Relaxed surfaces of AgHf2In5B8O24 (P-1)

Miller indices refer to the conventional cell with roughly a = 7.7 Å, b = 7.7 Å, c = 7.7 Å, alpha = 78.5°, beta = 78.5°, gamma = 78.5°. A slab's termination, or an adsorbate's site, needn't be the most stable one. Unless it was free, the lattice is the bulk crystal's, which may come from another functional.

A (011) slab (2 Ag, 16 B, 4 Hf, 10 In and 48 O atoms), relaxed in r2SCAN with the first 38 atoms held:
80
Lattice="7.6632 0 0 0.0337 9.6951 0 0 0 25.4765" pbc="T T F"
O 4.313 6.56 10.468
O 0.519 7.973 10.486
In 1.517 0.014 11.244
In 5.349 0.014 11.244
B 3.485 2.399 11.231
B 7.25 2.398 11.21
Ag 1.534 4.862 11.244
Hf 5.366 4.862 11.244
O 7.041 5.985 11.165
O 3.473 8.701 11.17
O 7.258 1.023 11.318
O 3.69 3.739 11.323
B 3.482 7.326 11.278
B 7.246 7.325 11.257
O 2.549 1.751 12.002
O 6.418 3.164 12.02
O 6.443 8.047 12.135
O 2.711 6.74 12.224
O 5.108 0.696 13.293
O 5.108 5.517 13.253
O 1.24 8.965 13.353
O 1.339 4.163 13.481
B 0.342 0.025 14.13
B 4.155 0.052 14.068
O 0.337 1.388 14.066
In 2.284 2.445 14.121
In 6.116 2.445 14.121
B 4.226 4.865 14.111
O 0.418 6.246 14.121
Hf 2.301 7.293 14.121
In 6.133 7.293 14.121
O 4.184 8.339 14.12
O 4.231 3.503 14.175
B 0.413 4.839 14.173
O 3.229 0.728 14.76
O 7.123 4.194 14.948
O 3.362 5.621 14.888
O 7.157 9.069 14.988
O 7.493 8.929 7.548
O 3.674 0.777 7.558
O 7.278 3.954 7.592
O 3.757 5.559 7.552
O 2.65 3.488 8.139
B 2.712 4.933 8.125
O 6.503 6.181 8.198
B 2.748 0.089 8.264
O 6.619 1.351 8.253
B 6.469 4.808 8.283
O 2.746 8.39 8.255
B 6.615 9.628 8.29
In 4.602 2.388 8.442
Hf 0.758 2.541 8.442
In 0.758 7.34 8.449
In 4.588 7.241 8.452
O 1.662 5.539 8.755
O 1.772 0.775 9.035
O 5.683 9 9.127
O 5.565 4.196 9.196
O 0.37 3.008 10.258
O 4.307 1.669 10.384
O 5.836 1.705 16.014
O 1.927 7.757 16.008
O 5.83 6.474 16.105
O 2.119 3.049 16.308
In 3.071 4.818 16.938
In 6.872 4.822 16.985
B 4.943 7.156 16.988
B 1.063 7.278 16.983
Ag 3.002 0.027 17.116
Hf 6.744 0.034 17.064
O 0.89 1.116 17.058
B 1.058 2.483 17.085
O 5.072 8.518 17.057
O 1.088 5.894 17.188
B 5.463 2.286 17.25
O 5.044 3.623 17.296
O 0.198 8.1 17.62
O 4.059 6.428 17.71
O 0.249 3.278 17.807
O 5.666 1.368 18.232

A (011) slab (2 Ag, 16 B, 4 Hf, 10 In and 48 O atoms), relaxed in r2SCAN with the first 40 atoms held:
80
Lattice="7.6632 0 0 0.0337 9.6951 0 0 0 27.5352" pbc="T T F"
O 6.609 0.684 11.518
O 2.74 4.132 11.618
O 6.642 5.558 11.558
O 2.873 9.025 11.745
B 5.689 4.913 12.333
O 1.871 6.249 12.33
B 1.913 0.006 12.438
B 5.726 0.032 12.376
O 1.919 1.413 12.386
Hf 3.801 2.46 12.385
In 7.633 2.46 12.385
O 5.684 3.506 12.385
B 1.876 4.887 12.395
In 3.818 7.307 12.385
In 7.65 7.307 12.385
O 5.765 8.365 12.44
O 4.763 5.59 13.025
O 4.862 0.788 13.153
O 0.994 9.056 13.213
O 0.994 4.235 13.253
O 3.391 3.013 14.282
O 7.322 1.705 14.371
O 7.348 6.589 14.486
O 3.553 8.001 14.504
B 2.621 2.427 15.227
B 6.519 2.428 15.249
O 2.412 6.014 15.183
O 6.508 8.73 15.188
In 0.72 0.043 15.262
In 4.551 0.043 15.262
O 2.629 1.052 15.336
O 6.724 3.767 15.34
Hf 0.737 4.891 15.262
Ag 4.568 4.891 15.262
B 2.617 7.353 15.275
B 6.516 7.354 15.296
O 5.584 1.78 16.02
O 1.789 3.192 16.038
O 5.746 6.769 16.241
O 1.814 8.076 16.152
O 0.434 8.383 8.273
O 5.854 6.475 8.7
O 2.042 3.324 8.796
O 5.904 1.653 8.886
O 1.057 6.129 9.209
O 5.013 3.859 9.318
B 0.637 7.466 9.255
Ag 3.066 0.029 9.39
Hf 6.986 0.023 9.441
O 1.03 1.234 9.449
B 5.044 7.268 9.421
O 5.212 8.636 9.448
B 5.039 2.474 9.523
B 1.158 2.596 9.518
In 6.893 4.93 9.521
In 3.03 4.934 9.567
O 3.983 6.703 10.198
O 0.271 3.278 10.401
O 4.175 1.995 10.498
O 0.265 8.047 10.492
O 0.54 5.553 17.312
O 0.424 0.75 17.381
O 4.335 8.979 17.477
O 4.441 4.206 17.743
In 5.346 2.406 18.059
In 1.517 2.511 18.055
Hf 5.351 7.216 18.062
In 1.508 7.355 18.081
B 7.157 0.122 18.221
B 7.296 4.94 18.221
O 3.356 1.36 18.256
O 7.264 3.567 18.309
O 7.153 8.399 18.263
B 3.357 9.66 18.25
B 3.398 4.816 18.38
O 3.464 6.261 18.368
O 6.485 5.794 18.91
O 6.277 0.821 18.961
O 2.351 4.193 18.954
O 2.438 8.97 18.961

A (101) slab (2 Ag, 16 B, 4 Hf, 10 In and 48 O atoms), relaxed in r2SCAN with the first 39 atoms held:
80
Lattice="7.6869 0 0 0.0187 9.7179 0 0 0 25.3724" pbc="T T F"
O 4.308 1.667 10.357
O 4.354 6.572 10.422
O 0.5 7.924 10.373
B 7.281 2.402 11.146
O 7.079 5.96 11.145
O 7.299 1.019 11.241
B 3.521 2.411 11.211
Ag 1.548 4.855 11.207
Hf 5.391 4.855 11.207
B 7.262 7.299 11.202
O 3.484 8.691 11.172
In 1.557 9.714 11.207
In 5.401 9.714 11.207
O 3.704 3.75 11.268
B 3.502 7.308 11.267
O 2.596 1.786 12.041
O 6.429 3.138 11.992
O 6.475 8.044 12.057
O 2.741 6.648 12.151
O 5.12 5.469 13.222
O 1.223 9.013 13.224
O 5.209 0.678 13.253
O 1.327 4.093 13.506
B 4.255 0.01 14.016
O 0.446 1.401 14.042
O 0.35 6.209 14.038
B 0.392 0.009 14.055
Hf 2.313 2.424 14.068
In 6.156 2.424 14.068
O 4.179 3.447 14.093
B 0.37 4.837 14.119
B 4.233 4.838 14.08
In 2.322 7.283 14.068
In 6.165 7.283 14.068
O 4.294 8.356 14.097
O 3.299 0.754 14.629
O 7.103 4.17 14.882
O 3.421 5.552 14.911
O 7.211 9.097 14.913
O 3.97 5.543 7.445
O 7.336 3.997 7.491
O 7.472 8.868 7.534
O 3.638 0.721 7.577
B 2.85 4.934 7.915
O 2.781 3.534 8.04
O 6.548 1.3 8.161
B 6.564 9.637 8.215
B 2.712 0.055 8.279
B 6.575 4.774 8.273
O 1.774 5.698 8.318
O 6.658 6.191 8.257
O 2.643 8.354 8.259
In 4.629 2.377 8.392
In 0.791 2.514 8.378
In 4.597 7.235 8.42
Hf 0.725 7.349 8.451
O 1.753 0.697 9.083
O 5.654 8.972 9.063
O 5.649 4.196 9.181
O 0.408 3.072 10.308
O 5.863 1.662 15.943
O 1.965 7.85 15.997
O 2.132 3.007 16.128
O 5.877 6.48 16.076
In 3.065 4.847 16.888
In 6.902 4.818 16.924
B 1.09 7.298 16.889
O 0.923 1.098 16.981
B 1.089 2.455 16.98
B 4.986 7.147 16.962
O 5.113 8.513 17.032
Hf 6.824 9.704 17.002
O 1.105 5.894 17.067
Ag 3.062 9.668 17.058
B 5.52 2.258 17.186
O 5.088 3.591 17.225
O 0.2 8.08 17.567
O 0.345 3.298 17.707
O 4.116 6.41 17.696
O 5.767 1.358 18.171

A (010) slab (2 Ag, 16 B, 4 Hf, 10 In and 48 O atoms), relaxed in r2SCAN with the first 48 atoms held:
80
Lattice="7.662 0 0 1.5005 7.5149 0 0 0 32.0571" pbc="T T F"
O 3.348 4.541 12.306
O 6.485 0.764 12.406
B 4.231 3.465 12.358
B 8.068 3.469 12.42
O 5.85 6.096 12.383
B 5.048 7.228 12.379
B 8.79 7.164 12.406
O 1.334 2.498 12.58
O 4.168 2.596 13.437
O 7.118 3.651 13.404
O 4.122 7.418 13.423
O 8.836 6.336 13.524
Hf 2.33 1.881 14.223
In 6.161 1.881 14.223
In 3.08 5.639 14.223
In 6.911 5.639 14.223
O 4.986 4.941 14.923
O 5.204 0.112 15.043
O 0.491 1.166 15.01
O 2.038 3.859 15.024
O 3.325 1.264 15.867
B 4.253 0.293 16.027
O 5.836 2.999 16.041
B 5.032 4.113 16.041
B 0.428 0.298 16.088
B 1.112 4.05 16.068
O 7.972 5.182 16.064
O 2.812 6.737 16.141
O 1.024 3.123 17.032
O 7.182 0.474 17.09
O 4.296 4.469 17.126
O 5.717 6.968 17.134
Ag 3.106 2.508 17.935
In 6.937 2.508 17.935
Hf 3.856 6.266 17.935
In 7.687 6.266 17.935
O 1.916 0.547 18.744
O 1.996 5.564 18.736
O 5.188 1.894 18.838
O 6.692 4.543 18.78
O 4.901 5.795 19.729
B 1.18 0.903 19.829
B 5.1 0.967 19.802
O 8.038 2.018 19.829
B 1.959 4.724 19.844
B 5.784 4.719 19.782
O 7.403 7.35 19.806
O 2.887 3.753 20.003
O 4.874 2.638 8.921
O 1.342 5.853 8.915
B 8.184 6.899 9.202
O 7.054 0.694 9.309
B 3.896 3.454 9.285
O 2.595 3.127 9.643
O 4.139 4.859 9.554
O 6.857 6.649 9.594
Ag 1.46 1.182 10.199
In 5.334 1.26 10.402
Hf 2.23 5.002 10.426
In 6.053 5.001 10.525
O 8.05 4.264 11.275
O 3.573 0.617 11.376
O 1.971 6.821 11.398
O 5.239 3.259 11.475
O 4.076 1.187 20.745
O 8.575 4.905 20.733
O 1.284 0.167 21.036
O 5.784 3.932 20.952
Hf 3.929 3.147 21.637
In 7.796 3.083 21.627
In 4.702 6.874 21.62
In 8.484 6.873 21.683
O 6.734 1.381 22.477
O 3.742 5.109 22.481
O 2.096 3.474 22.665
O 6.541 7.265 22.714
B 5.412 1.102 22.873
B 2.395 4.854 22.885
O 4.571 2.093 23.215
O 1.542 5.779 23.279

A (110) slab (2 Ag, 16 B, 4 Hf, 10 In and 48 O atoms), relaxed in r2SCAN with the first 36 atoms held:
80
Lattice="7.662 0 0 -0.0525 9.7107 0 0 0 25.4181" pbc="T T F"
O 0.971 1.066 11.084
O 4.934 3.85 11.114
B 1.059 2.4 11.171
B 4.979 2.462 11.202
In 3.027 4.834 11.196
In 6.858 4.834 11.196
B 1.075 7.207 11.191
B 4.995 7.269 11.221
Ag 3.001 9.69 11.196
In 6.832 9.69 11.196
O 1.121 5.819 11.278
O 5.083 8.603 11.309
O 0.257 3.133 12.033
O 4.07 6.594 12.04
O 0.271 7.926 12.043
O 4.243 1.862 12.174
O 6.652 5.49 13.245
O 6.64 0.645 13.296
O 2.759 4.077 13.272
O 2.782 8.911 13.481
O 1.944 1.337 14.049
B 5.701 4.855 14.017
O 1.939 6.195 14.029
Hf 3.804 2.402 14.069
In 7.635 2.402 14.069
O 5.664 3.466 14.089
B 1.876 4.81 14.061
Hf 3.778 7.257 14.069
In 7.609 7.257 14.069
O 5.616 8.319 14.108
B 1.854 9.659 14.12
B 5.679 9.703 14.077
O 4.773 5.603 14.657
O 0.968 4.159 14.841
O 4.848 0.727 14.865
O 0.903 9.024 14.893
O 5.388 0.586 7.391
O 1.27 3.962 7.478
O 1.137 8.783 7.521
O 5.141 5.529 7.552
B 4.272 0.029 7.895
O 4.065 8.328 8.029
O 0.449 1.283 8.178
O 4.057 3.482 8.214
B 0.406 4.733 8.204
B 4.185 4.884 8.24
O 0.481 6.128 8.151
B 0.301 9.597 8.231
O 3.236 0.813 8.351
In 6.045 2.33 8.354
Hf 2.182 2.458 8.449
In 6.054 7.215 8.385
Hf 2.21 7.35 8.394
O 3.244 5.587 9.029
O 7.161 4.109 9.061
O 7.046 8.994 9.082
O 1.83 7.826 10.212
O 5.779 1.73 10.356
O 2.003 3.072 10.358
O 5.807 6.524 10.375
O 3.433 2.941 15.95
O 7.375 1.686 16.098
O 7.289 6.571 16.07
O 3.474 7.912 16.059
B 2.59 2.405 16.938
In 0.69 4.788 16.913
O 2.441 5.941 16.945
B 2.497 7.306 16.95
O 6.404 8.654 16.937
In 0.66 9.669 16.911
In 4.509 9.706 16.906
B 6.47 2.352 16.99
B 6.402 7.228 16.971
O 2.634 0.996 17.066
O 6.558 3.718 17.085
Ag 4.535 4.815 17.151
O 5.556 1.63 17.674
O 1.74 3.136 17.653
O 1.698 8.086 17.699
O 5.602 6.595 17.802
